Relaxed structures: Fd-3m ZnFe2O4(100) on Fm-3m CrN(100)

1 cell of ZnFe2O4(100) on 2 of CrN(100), with [01-1] along [01-1]; the film is strained by +0.4% and −3.1% in the plane and +1.7% along its normal. The learned potential PET-MAD placed the film on the substrate, for up to three pairs of terminations. DFT then relaxed up to 6 Å on each side of the interface, with the rest of the substrate held and the rest of the film rigid, and the same atoms of each slab alone.

The interface (44 Cr, 22 Fe, 44 N, 44 O and 11 Zn atoms), relaxed in r2SCAN+rVV10:
165
Lattice="0 5.7655 0 -5.9706 0 0 0 0 60.48" pbc="T T F"
N -4.478 0.397 7.191
N -1.493 0.397 7.191
Cr -2.985 1.839 7.191
Cr 0 1.839 7.191
N -4.478 3.28 7.191
N -1.493 3.28 7.191
Cr -2.985 4.721 7.191
Cr 0 4.721 7.191
Cr -4.478 0.502 9.264
Cr -1.493 0.502 9.264
N -2.985 1.943 9.264
N 0 1.943 9.264
Cr -4.478 3.385 9.264
Cr -1.493 3.385 9.264
N -2.985 4.826 9.264
N 0 4.826 9.264
N -4.478 0.606 11.336
N -1.493 0.606 11.336
Cr -2.985 2.048 11.336
Cr 0 2.048 11.336
N -4.478 3.489 11.336
N -1.493 3.489 11.336
Cr -2.985 4.93 11.336
Cr 0 4.93 11.336
Cr -4.478 0.711 13.408
Cr -1.493 0.711 13.408
N -2.985 2.152 13.408
N 0 2.152 13.408
Cr -4.478 3.593 13.408
Cr -1.493 3.593 13.408
N -2.985 5.035 13.408
N 0 5.035 13.408
N -4.478 0.815 15.481
N -1.493 0.815 15.481
Cr -2.985 2.256 15.481
Cr 0 2.256 15.481
N -4.478 3.698 15.481
N -1.493 3.698 15.481
Cr -2.985 5.139 15.481
Cr 0 5.139 15.481
Cr -4.478 0.919 17.553
Cr -1.493 0.919 17.553
N -2.985 2.361 17.553
N 0 2.361 17.553
Cr -4.478 3.802 17.553
Cr -1.493 3.802 17.553
N -2.985 5.244 17.553
N 0 5.244 17.553
N -4.478 1.024 19.625
N -1.493 1.024 19.625
Cr -2.985 2.465 19.625
Cr 0 2.465 19.625
N -4.478 3.906 19.625
N -1.493 3.906 19.625
Cr -2.985 5.348 19.625
Cr 0 5.348 19.625
Cr -4.478 1.128 21.698
Cr -1.493 1.128 21.698
N -2.985 2.57 21.698
N 0 2.57 21.698
Cr -4.478 4.011 21.698
Cr -1.493 4.011 21.698
N -2.985 5.452 21.698
N 0 5.452 21.698
N -4.477 1.236 23.738
N -4.476 4.119 23.741
N -1.496 4.119 23.74
N -1.495 1.236 23.779
Cr -2.988 2.679 23.753
Cr -0.001 2.669 23.773
Cr -0.001 5.549 23.775
Cr -2.985 5.562 23.752
Cr -4.494 1.346 25.84
Cr -1.485 1.349 25.843
N -0.005 2.788 25.833
Cr -4.493 4.237 25.819
Cr -1.487 4.236 25.841
N -0.004 5.672 25.829
N -2.983 2.775 25.851
N -2.982 5.663 25.852
N -4.459 1.443 27.83
Cr -3.024 2.918 27.807
N -4.46 4.333 27.834
N -1.52 4.322 27.842
Cr -3.027 5.749 27.823
Cr -5.938 2.963 27.936
N -1.532 1.425 27.99
Cr -5.954 5.745 27.981
O -0.05 2.844 29.858
O -5.939 5.732 29.864
Fe -1.136 1.376 29.956
Zn -0.265 4.285 31.066
O -1.871 1.381 31.725
O -4.545 1.42 32.024
O -4.591 4.33 32.137
O -1.936 4.286 32.077
Fe -3.294 0.041 32.16
Fe -3.334 2.825 32.173
Zn -0.265 1.405 33.005
O -3.22 2.954 34.116
Fe -1.724 4.28 34.149
O -3.212 5.647 34.095
O -0.263 2.94 34.218
Fe -4.743 4.306 34.177
O -0.273 5.647 34.225
Zn -3.238 1.413 35.309
O -4.848 4.291 36.182
O -1.631 4.29 36.182
Fe -0.254 2.849 36.285
Fe -0.254 5.732 36.285
O -4.848 1.408 36.389
O -1.631 1.408 36.389
Zn -3.239 4.291 37.317
O -0.255 0.07 38.319
O -0.253 2.746 38.319
Fe -4.732 1.408 38.415
Fe -1.747 1.408 38.415
O -3.24 0.07 38.51
O -3.239 2.746 38.51
Zn -0.254 4.291 39.513
O -4.617 1.408 40.44
O -1.862 1.408 40.44
Fe -3.24 2.849 40.544
Fe -3.24 5.732 40.544
O -4.617 4.291 40.648
O -1.862 4.291 40.648
Zn -0.254 1.408 41.575
O -3.24 2.952 42.577
O -3.239 5.629 42.577
Fe -4.732 4.291 42.673
Fe -1.747 4.291 42.673
O -0.255 2.952 42.769
O -0.253 5.629 42.769
Zn -3.239 1.408 43.771
O -4.848 4.291 44.699
O -1.631 4.29 44.699
Fe -0.254 2.849 44.802
Fe -0.254 5.732 44.802
O -4.848 1.408 44.906
O -1.631 1.408 44.906
Zn -3.239 4.291 45.834
O -0.255 0.07 46.836
O -0.253 2.746 46.836
Fe -4.732 1.408 46.932
Fe -1.747 1.408 46.932
O -3.24 0.07 47.027
O -3.239 2.746 47.027
Zn -0.236 4.291 47.994
O -4.593 1.41 48.92
O -1.89 1.402 48.915
Fe -3.22 2.86 49.01
Fe -3.262 5.737 49.031
O -4.592 4.28 49.112
O -1.879 4.324 49.075
Zn -0.258 1.335 50.011
O -3.184 3.03 50.984
Fe -1.695 4.355 51.005
Fe -4.746 4.222 51.079
O -3.245 5.579 51.082
O -0.325 2.96 51.216
O -0.188 5.527 51.222
Zn -3.21 1.465 52.327
Fe -0.218 1.843 52.937
O -4.58 2.347 53.27
O -1.714 1.162 53.382

The strained slab of Fd-3m ZnFe2O4(100) alone (22 Fe, 44 O and 11 Zn atoms), relaxed in r2SCAN+rVV10:
77
Lattice="0 5.7655 0 -5.9706 0 0 0 0 38.4" pbc="T T F"
O -0.114 2.917 7.239
O -0.376 0.006 7.27
Fe -0.309 1.475 8.126
Zn -0.287 4.331 8.448
O -1.855 1.417 9.436
O -4.685 1.413 9.464
Fe -3.266 0.066 9.694
Fe -3.305 2.852 9.689
O -1.934 4.305 9.67
O -4.623 4.351 9.665
Zn -0.292 1.416 10.767
O -3.246 5.673 11.649
O -3.256 2.948 11.664
Fe -4.743 4.31 11.711
Fe -1.763 4.295 11.716
O -0.271 2.982 11.841
O -0.286 5.631 11.851
Zn -3.246 1.426 12.891
O -4.854 4.314 13.772
O -1.638 4.314 13.772
Fe -0.261 2.873 13.876
Fe -0.261 5.755 13.876
O -4.854 1.431 13.98
O -1.638 1.431 13.98
Zn -3.246 4.314 14.907
O -0.262 0.093 15.909
O -0.26 2.769 15.909
Fe -4.739 1.431 16.005
Fe -1.754 1.431 16.005
O -3.247 0.093 16.101
O -3.245 2.769 16.101
Zn -0.261 4.314 17.103
O -4.623 1.431 18.031
O -1.869 1.431 18.031
Fe -3.246 2.873 18.134
Fe -3.246 5.755 18.134
O -4.623 4.314 18.238
O -1.869 4.314 18.238
Zn -0.261 1.431 19.166
O -3.247 2.975 20.168
O -3.245 5.652 20.168
Fe -4.739 4.314 20.264
Fe -1.754 4.314 20.264
O -0.262 2.975 20.359
O -0.26 5.652 20.359
Zn -3.246 1.431 21.361
O -4.854 4.314 22.289
O -1.638 4.314 22.289
Fe -0.261 2.873 22.393
Fe -0.261 5.755 22.393
O -4.854 1.431 22.496
O -1.638 1.431 22.497
Zn -3.246 4.314 23.424
O -0.262 0.093 24.426
O -0.26 2.769 24.426
Fe -4.739 1.431 24.522
Fe -1.754 1.431 24.522
O -3.247 0.093 24.617
O -3.245 2.769 24.618
Zn -0.242 4.314 25.585
O -4.599 1.433 26.51
O -1.896 1.426 26.506
Fe -3.227 2.883 26.6
Fe -3.269 5.76 26.621
O -4.599 4.303 26.703
O -1.885 4.348 26.666
Zn -0.265 1.358 27.602
O -3.191 3.053 28.575
Fe -1.702 4.378 28.595
Fe -4.752 4.245 28.669
O -3.252 5.602 28.672
O -0.332 2.983 28.806
O -0.194 5.55 28.812
Zn -3.216 1.488 29.918
Fe -0.225 1.866 30.528
O -4.587 2.37 30.86
O -1.721 1.185 30.972

The interface (44 Cr, 22 Fe, 44 N, 44 O and 11 Zn atoms), relaxed in r2SCAN+rVV10:
165
Lattice="0 5.7655 0 -5.9706 0 0 0 0 60.48" pbc="T T F"
N -4.478 0.397 7.108
N -1.493 0.397 7.108
Cr -2.985 1.839 7.108
Cr 0 1.839 7.108
N -4.478 3.28 7.108
N -1.493 3.28 7.108
Cr -2.985 4.721 7.108
Cr 0 4.721 7.108
Cr -4.478 0.502 9.18
Cr -1.493 0.502 9.18
N -2.985 1.943 9.18
N 0 1.943 9.18
Cr -4.478 3.385 9.18
Cr -1.493 3.385 9.18
N -2.985 4.826 9.18
N 0 4.826 9.18
N -4.478 0.606 11.253
N -1.493 0.606 11.253
Cr -2.985 2.048 11.253
Cr 0 2.048 11.253
N -4.478 3.489 11.253
N -1.493 3.489 11.253
Cr -2.985 4.93 11.253
Cr 0 4.93 11.253
Cr -4.478 0.711 13.325
Cr -1.493 0.711 13.325
N -2.985 2.152 13.325
N 0 2.152 13.325
Cr -4.478 3.593 13.325
Cr -1.493 3.593 13.325
N -2.985 5.035 13.325
N 0 5.035 13.325
N -4.478 0.815 15.398
N -1.493 0.815 15.398
Cr -2.985 2.256 15.398
Cr 0 2.256 15.398
N -4.478 3.698 15.398
N -1.493 3.698 15.398
Cr -2.985 5.139 15.398
Cr 0 5.139 15.398
Cr -4.478 0.919 17.47
Cr -1.493 0.919 17.47
N -2.985 2.361 17.47
N 0 2.361 17.47
Cr -4.478 3.802 17.47
Cr -1.493 3.802 17.47
N -2.985 5.244 17.47
N 0 5.244 17.47
N -4.478 1.024 19.542
N -1.493 1.024 19.542
Cr -2.985 2.465 19.542
Cr 0 2.465 19.542
N -4.478 3.906 19.542
N -1.493 3.906 19.542
Cr -2.985 5.348 19.542
Cr 0 5.348 19.542
Cr -4.478 1.128 21.615
Cr -1.493 1.128 21.615
N -2.985 2.57 21.615
N 0 2.57 21.615
Cr -4.478 4.011 21.615
Cr -1.493 4.011 21.615
N -2.985 5.452 21.615
N 0 5.452 21.615
N -4.478 1.23 23.653
N -1.49 1.227 23.665
Cr -5.967 2.67 23.67
Cr -2.982 2.665 23.698
N -4.476 4.112 23.711
N -1.492 4.113 23.653
Cr -2.981 5.553 23.666
Cr 0 5.551 23.695
Cr -1.483 1.331 25.743
N -2.979 2.773 25.74
Cr -4.474 1.339 25.755
N -5.967 2.764 25.774
Cr -4.472 4.224 25.761
Cr -1.488 4.227 25.759
N -2.992 5.638 25.778
N -5.963 5.657 25.76
Cr -2.941 0.034 27.744
N -4.475 1.432 27.741
Cr -0.035 2.85 27.738
N -1.494 4.314 27.747
N -1.487 1.423 27.784
Cr -0.014 0.037 27.91
Cr -2.953 2.839 27.858
N -4.483 4.305 27.888
O -3.182 3.052 29.77
Fe -4.452 4.329 29.759
O -5.757 5.617 29.804
Zn -3.155 1.785 31.128
O -4.629 4.227 31.645
Fe -0.207 5.713 31.668
O -1.478 1.43 31.923
O -1.421 4.271 31.855
O -4.784 1.415 32
Fe -0.147 2.941 32.084
Zn -3.067 4.25 32.894
O -0.129 0.034 33.879
Fe -4.603 1.307 34.011
Fe -1.592 1.327 34.032
O -0.126 2.731 33.981
O -3.1 0.009 34.084
O -3.101 2.679 34.067
Zn -0.133 4.303 35.135
O -4.493 1.351 36.028
O -1.738 1.351 36.029
Fe -3.116 2.792 36.132
Fe -3.115 5.675 36.132
O -4.493 4.234 36.236
O -1.738 4.234 36.236
Zn -0.13 1.351 37.163
O -3.116 2.895 38.165
O -3.115 5.572 38.166
Fe -4.608 4.234 38.261
Fe -1.623 4.234 38.261
O -0.131 2.896 38.357
O -0.129 5.572 38.357
Zn -3.115 1.351 39.359
O -4.724 4.234 40.287
O -1.507 4.234 40.287
Fe -0.13 2.792 40.39
Fe -0.13 5.675 40.39
O -4.724 1.351 40.494
O -1.507 1.351 40.494
Zn -3.115 4.234 41.422
O -0.131 0.013 42.424
O -0.129 2.689 42.424
Fe -4.608 1.351 42.52
Fe -1.623 1.351 42.52
O -3.116 0.013 42.615
O -3.115 2.689 42.615
Zn -0.13 4.234 43.618
O -4.493 1.351 44.545
O -1.738 1.351 44.545
Fe -3.116 2.792 44.649
Fe -3.115 5.675 44.649
O -4.493 4.234 44.753
O -1.738 4.234 44.753
Zn -0.13 1.351 45.68
O -3.116 2.895 46.682
O -3.115 5.572 46.682
Fe -4.608 4.234 46.778
Fe -1.623 4.234 46.778
O -0.131 2.896 46.874
O -0.129 5.572 46.874
Zn -3.198 1.351 47.862
O -4.755 4.232 48.762
O -1.477 4.22 48.758
O -1.497 1.386 48.871
Fe -0.11 2.792 48.861
Fe -0.128 5.69 48.858
O -4.779 1.362 49.035
Zn -3.131 4.106 49.857
O -0.257 0.069 50.817
Fe -1.751 1.38 50.754
O -0.225 2.67 50.972
O -3.056 5.733 50.963
O -3.169 2.575 51.059
Fe -4.676 1.34 51.167
Zn -0.652 4.289 51.95
Fe -3.197 5.442 52.885
O -4.63 0.672 52.958
O -1.767 4.625 53.395

The strained slab of Fd-3m ZnFe2O4(100) alone (22 Fe, 44 O and 11 Zn atoms), relaxed in r2SCAN+rVV10:
77
Lattice="0 5.7655 0 -5.9706 0 0 0 0 38.4" pbc="T T F"
O -3.474 2.816 7.238
O -5.576 5.558 7.481
Fe -4.267 4.325 7.619
Zn -3.115 1.823 8.744
Fe -0.159 5.725 9.253
O -4.614 4.187 9.521
O -1.402 4.256 9.517
O -1.479 1.42 9.636
O -4.753 1.4 9.731
Fe -0.117 2.934 9.842
Zn -2.981 4.198 10.67
O -0.114 0.009 11.632
Fe -4.583 1.255 11.715
Fe -1.567 1.272 11.737
O -0.119 2.689 11.723
O -3.076 2.63 11.823
O -3.077 5.734 11.834
Zn -0.104 4.27 12.863
O -4.467 1.308 13.759
O -1.713 1.308 13.759
Fe -3.09 2.749 13.862
Fe -3.09 5.632 13.862
O -4.467 4.191 13.966
O -1.713 4.191 13.966
Zn -0.105 1.308 14.894
O -3.091 2.852 15.896
O -3.089 5.529 15.896
Fe -4.583 4.191 15.992
Fe -1.597 4.191 15.992
O -0.105 2.852 16.087
O -0.104 5.529 16.087
Zn -3.09 1.308 17.09
O -4.698 4.191 18.017
O -1.482 4.191 18.017
Fe -0.105 2.749 18.121
Fe -0.105 5.632 18.121
O -4.698 1.308 18.224
O -1.482 1.308 18.225
Zn -3.09 4.191 19.152
Fe -4.583 1.308 20.25
Fe -1.597 1.308 20.25
O -0.104 2.646 20.154
O -0.105 5.735 20.154
O -3.089 2.646 20.346
O -3.091 5.735 20.346
Zn -0.104 4.191 21.348
O -4.467 1.308 22.276
O -1.713 1.308 22.276
Fe -3.09 2.749 22.379
Fe -3.09 5.632 22.379
O -4.467 4.191 22.483
O -1.713 4.191 22.483
Zn -0.105 1.308 23.41
O -3.091 2.852 24.413
O -3.089 5.529 24.413
Fe -4.583 4.191 24.508
Fe -1.597 4.191 24.508
O -0.105 2.852 24.604
O -0.104 5.529 24.604
Zn -3.173 1.308 25.593
O -4.73 4.189 26.492
O -1.451 4.177 26.488
O -1.472 1.343 26.602
Fe -0.084 2.749 26.591
Fe -0.102 5.647 26.588
O -4.754 1.319 26.765
Zn -3.105 4.063 27.587
O -0.232 0.025 28.547
Fe -1.725 1.337 28.484
O -0.199 2.627 28.703
O -3.03 5.69 28.693
O -3.144 2.532 28.79
Fe -4.65 1.297 28.898
Zn -0.626 4.246 29.68
Fe -3.171 5.399 30.615
O -4.604 0.629 30.688
O -1.742 4.581 31.125
